Relaxed structures from a DFT study of butanal adsorbed on amorphous Si3N4 with 4.3 NH2 and 4.3 NH per nm²

They can include metastable forms and reference structures, such as a clean host or a free molecule. Learned potentials proposed many of the starting structures, and made any amorphous part.

A slab (C4H36N46OSi31), relaxed in r2SCAN+rVV10 with the first 39 atoms held:
118
Lattice="10.7284 0 0 0.5929 10.8538 0 0 0 30" pbc="T T F"
H 2.188 4.547 5
H 5.754 2.33 5.18
H 10.494 4.261 5.169
H 3.997 7.335 5.398
H 6.981 8.052 5.417
H 3.483 2.948 5.589
H 6.258 10.457 5.727
H 5.228 4.859 5.786
Si 1.007 4.577 5.898
H 1.956 8.568 6.009
H 10.335 1.802 6.179
N 3.734 6.919 6.282
Si 5.192 1.868 6.478
N 3.711 2.662 6.536
N 8.811 6.255 6.483
H 2.967 10.382 6.474
N 5.474 0.144 6.553
H 8.732 0.884 6.606
H 11.187 8.916 6.608
N 0.959 6.191 6.706
Si 7.428 7.49 6.714
N 8.138 0.096 6.828
Si 4.791 5.75 6.882
Si 2.231 7.385 6.867
N 10.335 8.554 7.019
N 1.193 3.546 7.276
Si 10.277 6.88 7.401
N 3.258 10.443 7.433
Si 10.619 2.415 7.501
N 6.178 6.616 7.522
Si 6.697 0.455 7.707
N 6.376 2.136 7.84
Si 2.889 3.427 7.774
Si 9.291 9.658 7.783
Si 8.696 4.95 7.914
N 7.897 8.588 7.904
N 9.094 3.269 7.985
N 3.942 4.813 8.137
N 2.371 7.853 8.543
Si 2.244 0.805 8.606
N 0.531 1.131 8.584
Si 3.461 9.268 8.643
Si 7.496 3.031 8.828
N 9.801 5.953 8.782
N 7.273 4.738 8.887
N 3.079 2.259 8.988
N 4.965 8.652 9.009
Si 6.636 8.917 9.041
Si 6.43 6.199 9.211
N 7.123 10.53 9.34
N 9.693 10.457 9.34
Si 3.91 5.11 9.815
N 3.367 10.582 9.832
Si 10.57 0.204 9.957
Si 1.941 7.083 10.087
N 7.044 7.585 10.085
N 2.278 5.356 10.234
N 5.018 6.283 10.234
N 7.782 2.461 10.446
Si 10.025 5.761 10.449
Si 8.439 10.319 10.515
Si 3.652 2.459 10.603
N 4.625 3.805 10.595
Si 4.672 7.93 10.609
N 11.086 7.08 10.719
N 10.52 4.128 10.84
N 1.029 9.692 10.805
N 3.024 7.93 11.146
N 4.738 1.271 11.206
Si 4.396 10.7 11.198
N 10.463 1.374 11.275
Si 9.413 2.794 11.262
Si 1.463 4.303 11.375
N 8.939 8.861 11.395
Si 6.451 1.771 11.526
N 2.217 2.728 11.55
H 5.068 4.049 11.471
N 8.717 6.032 11.517
Si 7.897 7.513 11.548
Si 10.627 8.576 11.461
N 5.277 9.281 11.539
N 7.39 0.395 11.889
Si 1.219 1.499 12.199
H 8.568 5.323 12.226
Si 2.214 9.15 12.163
N 2.365 0.053 12.392
H 5.622 9.091 12.473
H 7.86 10.68 12.714
N 6.181 2.816 12.854
N 8.956 3.227 12.886
N 1.649 5.047 12.915
H 1.541 6.05 12.967
N 6.984 7.621 13.026
N 0.734 8.677 12.967
H 6.846 3.509 13.157
H 6.307 6.89 13.212
H 5.288 2.845 13.315
H 8.5 2.479 13.398
H 9.792 3.471 13.406
O 3.248 9.06 13.59
H 1.259 4.593 13.727
H 0.741 8.04 13.75
H 5.433 10.787 13.665
N 0.778 1.993 13.792
C 3.298 10.433 13.802
H 7.555 7.747 13.852
H 10.782 1.458 14.252
C 4.017 0.09 14.368
H 1.539 2.16 14.436
H 3.939 1.177 14.504
H 2.485 10.758 14.469
H 4.973 9.189 15.527
H 7.096 10.534 15.545
C 4.952 10.269 15.69
C 6.285 10.749 16.246
H 5.687 0.974 16.416
H 4.151 10.457 16.414
H 6.524 10.262 17.193

A slab (C4H36N46OSi31), relaxed in r2SCAN+rVV10 with the first 39 atoms held:
118
Lattice="10.7284 0 0 0.5929 10.8538 0 0 0 30" pbc="T T F"
H 2.188 4.547 5
H 5.754 2.33 5.18
H 10.494 4.261 5.169
H 3.997 7.335 5.398
H 6.981 8.052 5.417
H 3.483 2.948 5.589
H 6.258 10.457 5.727
H 5.228 4.859 5.786
Si 1.007 4.577 5.898
H 1.956 8.568 6.009
H 10.335 1.802 6.179
N 3.734 6.919 6.282
Si 5.192 1.868 6.478
N 3.711 2.662 6.536
N 8.811 6.255 6.483
H 2.967 10.382 6.474
N 5.474 0.144 6.553
H 8.732 0.884 6.606
H 11.187 8.916 6.608
N 0.959 6.191 6.706
Si 7.428 7.49 6.714
N 8.138 0.096 6.828
Si 4.791 5.75 6.882
Si 2.231 7.385 6.867
N 10.335 8.554 7.019
N 1.193 3.546 7.276
Si 10.277 6.88 7.401
N 3.258 10.443 7.433
Si 10.619 2.415 7.501
N 6.178 6.616 7.522
Si 6.697 0.455 7.707
N 6.376 2.136 7.84
Si 2.889 3.427 7.774
Si 9.291 9.658 7.783
Si 8.696 4.95 7.914
N 7.897 8.588 7.904
N 9.094 3.269 7.985
N 3.942 4.813 8.137
N 2.371 7.853 8.543
Si 2.265 0.796 8.618
N 0.544 1.142 8.562
Si 3.485 9.261 8.63
Si 7.494 3.031 8.839
N 9.8 5.964 8.786
N 7.275 4.743 8.893
N 3.079 2.267 9.004
N 4.979 8.628 8.995
Si 6.636 8.92 9.037
Si 6.421 6.202 9.216
N 7.103 10.532 9.34
N 9.646 10.529 9.309
Si 3.919 5.094 9.821
N 3.425 10.559 9.809
Si 10.524 0.275 9.895
Si 1.97 7.069 10.101
N 7.019 7.597 10.11
N 5.006 6.284 10.233
N 2.296 5.345 10.275
Si 10.036 5.746 10.446
N 7.781 2.463 10.46
Si 8.427 10.337 10.503
Si 3.656 2.451 10.63
N 4.637 3.8 10.624
Si 4.713 7.942 10.616
N 0.965 9.689 10.607
N 10.525 4.11 10.809
N 0.388 7.052 10.757
N 3.038 7.998 11.136
N 4.737 1.265 11.237
N 10.477 1.364 11.269
Si 9.422 2.779 11.273
N 8.97 8.861 11.348
Si 4.376 10.705 11.264
Si 1.453 4.258 11.38
Si 10.641 8.576 11.409
Si 6.447 1.768 11.549
H 4.997 4.105 11.523
N 8.736 6.033 11.518
Si 7.922 7.516 11.547
N 2.226 2.704 11.595
N 5.249 9.277 11.598
Si 2.145 9.37 11.83
N 7.379 0.379 11.887
Si 1.262 1.401 12.226
H 8.57 5.313 12.214
N 2.937 10.838 12.316
H 5.846 9.144 12.409
H 7.887 10.683 12.73
N 6.214 2.759 12.929
N 8.988 3.245 12.886
N 0.862 8.804 12.869
N 1.519 4.979 12.961
H 1.031 5.864 13.03
N 7.059 7.687 13.035
H 6.74 3.607 13.071
H 5.266 2.861 13.258
H 6.345 6.994 13.254
H 8.411 2.593 13.404
H 9.822 3.422 13.436
O 4.929 5.572 13.572
H 0.984 8.099 13.582
H 1.198 4.352 13.691
H 3.875 8.12 13.735
N 0.765 1.822 13.836
H 7.662 7.806 13.838
H 10.665 1.319 14.134
C 4.026 5.463 14.374
H 1.492 1.644 14.519
H 3.602 4.465 14.6
C 3.992 7.969 14.812
H 5.07 7.993 14.993
H 2.364 6.543 15.061
C 3.453 6.596 15.171
H 3.718 10.061 15.283
H 2.239 9.122 15.379
C 3.312 9.093 15.581
H 3.636 6.355 16.229
H 3.451 8.979 16.659

A slab (C4H36N46OSi31), relaxed in r2SCAN+rVV10 with the first 39 atoms held:
118
Lattice="10.7284 0 0 0.5929 10.8538 0 0 0 30" pbc="T T F"
H 2.188 4.547 5
H 5.754 2.33 5.18
H 10.494 4.261 5.169
H 3.997 7.335 5.398
H 6.981 8.052 5.417
H 3.483 2.948 5.589
H 6.258 10.457 5.727
H 5.228 4.859 5.786
Si 1.007 4.577 5.898
H 1.956 8.568 6.009
H 10.335 1.802 6.179
N 3.734 6.919 6.282
Si 5.192 1.868 6.478
N 3.711 2.662 6.536
N 8.811 6.255 6.483
H 2.967 10.382 6.474
N 5.474 0.144 6.553
H 8.732 0.884 6.606
H 11.187 8.916 6.608
N 0.959 6.191 6.706
Si 7.428 7.49 6.714
N 8.138 0.096 6.828
Si 4.791 5.75 6.882
Si 2.231 7.385 6.867
N 10.335 8.554 7.019
N 1.193 3.546 7.276
Si 10.277 6.88 7.401
N 3.258 10.443 7.433
Si 10.619 2.415 7.501
N 6.178 6.616 7.522
Si 6.697 0.455 7.707
N 6.376 2.136 7.84
Si 2.889 3.427 7.774
Si 9.291 9.658 7.783
Si 8.696 4.95 7.914
N 7.897 8.588 7.904
N 9.094 3.269 7.985
N 3.942 4.813 8.137
N 2.371 7.853 8.543
Si 2.264 0.796 8.618
N 0.542 1.139 8.56
Si 3.485 9.261 8.629
Si 7.494 3.031 8.839
N 9.801 5.964 8.785
N 7.275 4.743 8.892
N 3.077 2.268 9.006
N 4.981 8.632 8.996
Si 6.638 8.92 9.038
Si 6.422 6.201 9.214
N 7.103 10.532 9.342
N 9.646 10.522 9.312
Si 3.919 5.094 9.821
N 3.424 10.558 9.81
Si 10.523 0.272 9.895
Si 1.968 7.069 10.102
N 7.024 7.594 10.106
N 5.005 6.287 10.226
N 2.297 5.345 10.281
Si 10.038 5.745 10.444
N 7.782 2.464 10.46
Si 8.425 10.335 10.507
Si 3.656 2.453 10.633
N 4.637 3.801 10.624
Si 4.712 7.943 10.613
N 0.963 9.686 10.61
N 10.527 4.109 10.806
N 0.386 7.051 10.761
N 3.038 7.997 11.139
N 4.739 1.266 11.238
N 10.477 1.363 11.263
Si 9.424 2.779 11.271
Si 4.378 10.705 11.265
Si 1.452 4.256 11.382
Si 10.639 8.575 11.417
N 8.965 8.86 11.363
H 4.993 4.11 11.523
N 8.737 6.028 11.515
Si 7.921 7.51 11.546
Si 6.447 1.772 11.552
N 2.226 2.703 11.6
N 5.253 9.276 11.596
Si 2.146 9.371 11.832
N 7.38 0.382 11.888
Si 1.261 1.397 12.226
H 8.574 5.306 12.212
N 2.94 10.836 12.317
H 5.804 9.126 12.436
H 7.889 10.69 12.733
N 6.222 2.767 12.927
N 8.995 3.248 12.885
N 0.864 8.808 12.873
N 1.511 4.962 12.973
N 7.038 7.64 13.033
H 6.754 3.611 13.068
H 0.965 5.81 13.076
H 6.391 6.88 13.222
H 5.286 2.869 13.285
H 8.414 2.601 13.404
H 9.833 3.416 13.432
O 4.867 5.47 13.454
H 3.402 6.851 13.46
H 0.978 8.123 13.606
H 1.258 4.302 13.701
N 0.743 1.796 13.832
H 7.632 7.77 13.842
C 3.939 6.043 13.992
H 10.639 1.288 14.105
H 3.399 3.269 14.396
H 1.46 1.612 14.523
C 3.55 5.802 15.422
C 3.417 3.282 15.489
H 2.459 5.839 15.502
H 3.901 2.367 15.835
H 2.378 3.267 15.828
H 5.192 4.474 15.763
C 4.129 4.524 16.012
H 3.913 6.69 15.961
H 4.058 4.56 17.102

A slab (C4H36N46OSi31), relaxed in r2SCAN+rVV10 with the first 39 atoms held:
118
Lattice="10.7284 0 0 0.5929 10.8538 0 0 0 30" pbc="T T F"
H 2.188 4.547 5
H 5.754 2.33 5.18
H 10.494 4.261 5.169
H 3.997 7.335 5.398
H 6.981 8.052 5.417
H 3.483 2.948 5.589
H 6.258 10.457 5.727
H 5.228 4.859 5.786
Si 1.007 4.577 5.898
H 1.956 8.568 6.009
H 10.335 1.802 6.179
N 3.734 6.919 6.282
Si 5.192 1.868 6.478
N 3.711 2.662 6.536
N 8.811 6.255 6.483
H 2.967 10.382 6.474
N 5.474 0.144 6.553
H 8.732 0.884 6.606
H 11.187 8.916 6.608
N 0.959 6.191 6.706
Si 7.428 7.49 6.714
N 8.138 0.096 6.828
Si 4.791 5.75 6.882
Si 2.231 7.385 6.867
N 10.335 8.554 7.019
N 1.193 3.546 7.276
Si 10.277 6.88 7.401
N 3.258 10.443 7.433
Si 10.619 2.415 7.501
N 6.178 6.616 7.522
Si 6.697 0.455 7.707
N 6.376 2.136 7.84
Si 2.889 3.427 7.774
Si 9.291 9.658 7.783
Si 8.696 4.95 7.914
N 7.897 8.588 7.904
N 9.094 3.269 7.985
N 3.942 4.813 8.137
N 2.371 7.853 8.543
Si 2.257 0.795 8.613
N 0.535 1.133 8.558
Si 3.487 9.259 8.63
Si 7.497 3.03 8.834
N 9.805 5.959 8.787
N 7.272 4.739 8.885
N 3.07 2.261 8.998
N 4.98 8.631 9.009
Si 6.642 8.913 9.042
Si 6.428 6.2 9.216
N 7.099 10.531 9.344
N 9.64 10.515 9.319
Si 3.917 5.101 9.822
N 3.415 10.56 9.809
Si 10.52 0.264 9.894
Si 1.958 7.072 10.105
N 7.049 7.585 10.091
N 5.014 6.284 10.243
N 2.29 5.351 10.27
N 7.792 2.463 10.453
Si 10.031 5.743 10.45
Si 8.416 10.34 10.516
Si 3.652 2.452 10.62
N 4.626 3.796 10.597
Si 4.709 7.938 10.623
N 0.958 9.682 10.617
N 10.531 4.115 10.838
N 11.101 7.058 10.77
N 3.036 7.993 11.146
N 4.74 1.273 11.237
Si 4.383 10.709 11.249
N 10.481 1.354 11.264
Si 9.433 2.775 11.272
Si 1.469 4.266 11.399
Si 10.624 8.581 11.433
N 8.943 8.866 11.387
Si 6.45 1.784 11.535
H 5.078 4.016 11.481
N 8.699 6 11.494
N 2.223 2.696 11.586
Si 7.912 7.498 11.556
N 5.274 9.282 11.577
Si 2.144 9.364 11.834
N 7.381 0.4 11.902
Si 1.266 1.398 12.215
H 8.633 5.342 12.263
N 2.951 10.827 12.324
H 5.691 9.151 12.486
H 7.794 10.689 12.72
N 6.196 2.913 12.798
N 9.008 3.18 12.914
N 0.861 8.818 12.883
N 1.614 4.984 12.96
N 7.051 7.54 13.042
H 1.291 5.937 13.055
H 6.968 3.457 13.154
H 8.582 2.399 13.403
H 9.863 3.393 13.42
H 5.476 2.722 13.476
H 6.719 6.689 13.468
H 0.962 8.137 13.622
H 1.321 4.42 13.747
H 7.189 8.275 13.718
N 0.763 1.836 13.816
H 10.748 1.252 14.181
O 6.022 10.335 14.366
H 1.522 1.838 14.484
H 3.694 1.952 14.473
H 4.472 9.071 14.597
C 4.916 10.073 14.784
H 3.035 10.849 15.316
C 3.902 1.613 15.495
C 3.488 0.153 15.601
H 4.985 1.684 15.623
H 2.108 2.43 16.432
H 3.464 3.552 16.362
C 3.196 2.505 16.508
H 4.161 10.65 16.64
H 3.467 2.225 17.528

A slab (C4H36N46OSi31), relaxed in r2SCAN+rVV10 with the first 39 atoms held:
118
Lattice="10.7284 0 0 0.5929 10.8538 0 0 0 30" pbc="T T F"
H 2.188 4.547 5
H 5.754 2.33 5.18
H 10.494 4.261 5.169
H 3.997 7.335 5.398
H 6.981 8.052 5.417
H 3.483 2.948 5.589
H 6.258 10.457 5.727
H 5.228 4.859 5.786
Si 1.007 4.577 5.898
H 1.956 8.568 6.009
H 10.335 1.802 6.179
N 3.734 6.919 6.282
Si 5.192 1.868 6.478
N 3.711 2.662 6.536
N 8.811 6.255 6.483
H 2.967 10.382 6.474
N 5.474 0.144 6.553
H 8.732 0.884 6.606
H 11.187 8.916 6.608
N 0.959 6.191 6.706
Si 7.428 7.49 6.714
N 8.138 0.096 6.828
Si 4.791 5.75 6.882
Si 2.231 7.385 6.867
N 10.335 8.554 7.019
N 1.193 3.546 7.276
Si 10.277 6.88 7.401
N 3.258 10.443 7.433
Si 10.619 2.415 7.501
N 6.178 6.616 7.522
Si 6.697 0.455 7.707
N 6.376 2.136 7.84
Si 2.889 3.427 7.774
Si 9.291 9.658 7.783
Si 8.696 4.95 7.914
N 7.897 8.588 7.904
N 9.094 3.269 7.985
N 3.942 4.813 8.137
N 2.371 7.853 8.543
Si 2.237 0.798 8.614
N 0.525 1.117 8.594
Si 3.468 9.266 8.632
Si 7.501 3.029 8.834
N 9.796 5.986 8.79
N 7.272 4.739 8.885
N 3.066 2.262 9.001
N 4.98 8.67 8.963
Si 6.634 8.934 9.014
Si 6.398 6.183 9.202
N 7.133 10.541 9.321
N 9.726 10.451 9.345
Si 3.893 5.099 9.82
N 3.355 10.552 9.819
Si 10.563 0.224 10.018
Si 1.963 7.097 10.123
N 6.924 7.603 10.103
N 4.986 6.279 10.215
N 2.281 5.366 10.299
N 7.813 2.461 10.448
Si 10.027 5.776 10.448
Si 8.435 10.326 10.485
Si 3.656 2.47 10.62
N 4.636 3.809 10.587
Si 4.77 7.952 10.572
N 10.509 4.147 10.801
N 11.111 7.082 10.812
N 3.087 8.018 11.078
N 0.878 9.698 11.092
N 4.768 1.286 11.189
Si 4.391 10.738 11.237
N 10.53 1.412 11.281
Si 9.457 2.789 11.267
N 8.855 8.829 11.256
Si 1.423 4.271 11.394
Si 6.479 1.774 11.523
H 5.106 4.026 11.462
N 8.679 6.032 11.471
Si 7.84 7.502 11.527
N 2.241 2.75 11.604
Si 10.486 8.499 11.588
N 5.265 9.308 11.567
N 7.418 0.39 11.878
Si 2.319 9.329 11.98
H 8.532 5.342 12.197
N 2.422 0.046 12.317
Si 1.314 1.417 12.271
H 5.755 9.157 12.441
H 7.872 10.661 12.692
N 6.224 2.886 12.803
N 9.079 3.212 12.917
N 1.244 4.867 13.019
N 6.997 7.622 13.037
H 0.797 5.772 13.125
H 7.035 3.342 13.201
O 10.395 8.27 13.237
H 9.842 3.757 13.313
H 6.379 6.862 13.293
H 2.239 7.538 13.44
H 8.897 2.417 13.52
H 5.497 2.683 13.471
N 1.992 8.52 13.475
H 2.054 4.808 13.621
H 7.638 7.792 13.804
N 0.86 1.564 13.921
C 0.722 8.716 14.105
H 0.446 2.425 14.244
H 0.581 9.794 14.27
H 1.593 1.275 14.554
H 0.837 6.913 15.24
H 9.224 7.68 15.424
C 0.614 7.973 15.422
C 9.982 8.1 16.091
H 1.398 8.355 16.083
H 9.737 9.161 16.211
H 10.148 6.332 17.333
C 9.93 7.397 17.441
H 8.947 7.49 17.905
H 10.666 7.815 18.131
